Relaxed surfaces of AsInO4 (I41/a)

Miller indices refer to the conventional cell with roughly a = 4.8 Å, c = 11.1 Å. A slab's termination, or an adsorbate's site, needn't be the most stable one. Unless it was free, the lattice is the bulk crystal's, which may come from another functional.

A (001) slab (4 As, 4 In and 16 O atoms), relaxed in r2SCAN+rVV10:
24
Lattice="4.8262 0 0 0 4.8262 0 0 0 24.4056" pbc="T T F"
O 3.666 2.696 7.079
O 1.16 4.544 7.079
As 0 3.62 7.899
In 2.413 1.207 8.127
O 0.839 2.442 8.843
O 3.987 4.798 8.843
O 1.611 0.043 9.961
O 3.215 2.37 9.961
In 0 1.207 10.817
As 2.413 3.62 10.799
O 1.179 2.832 11.669
O 3.647 4.408 11.669
O 1.179 0.418 12.736
O 3.647 1.995 12.736
As 2.413 1.207 13.607
In 0 3.62 13.588
O 1.611 2.457 14.444
O 3.215 4.783 14.444
O 0.839 0.028 15.562
O 3.987 2.385 15.562
In 2.413 3.62 16.279
As 0 1.207 16.506
O 3.666 0.283 17.326
O 1.16 2.13 17.326

A (001) slab (6 As, 6 In and 24 O atoms), relaxed in r2SCAN+rVV10 with the first 16 atoms held:
36
Lattice="4.8262 0 0 0 4.8262 0 0 0 29.953" pbc="T T F"
O 1.179 2.835 11.688
O 3.648 4.405 11.688
O 1.179 0.422 12.717
O 3.648 1.991 12.717
As 2.413 1.207 13.59
In 0 3.62 13.59
O 1.628 2.441 14.462
O 3.198 4.798 14.462
O 4.041 2.441 15.491
O 0.785 4.798 15.491
As 0 1.207 16.363
In 2.413 3.62 16.363
O 3.592 0.422 17.236
O 1.234 1.991 17.236
O 3.592 2.835 18.265
O 1.234 4.405 18.265
O 3.666 2.698 7.092
O 1.16 4.541 7.092
As 0 3.62 7.914
In 2.413 1.207 8.139
O 0.836 2.44 8.857
O 3.99 4.8 8.857
O 1.615 0.041 9.97
O 3.211 2.372 9.97
In 0 1.207 10.823
As 2.413 3.62 10.815
In 2.413 1.207 19.13
As 0 3.62 19.138
O 4.028 0.041 19.983
O 0.798 2.372 19.983
O 3.25 2.44 21.096
O 1.577 4.8 21.096
In 0 1.207 21.814
As 2.413 3.62 22.039
O 1.253 2.698 22.861
O 3.573 4.541 22.861
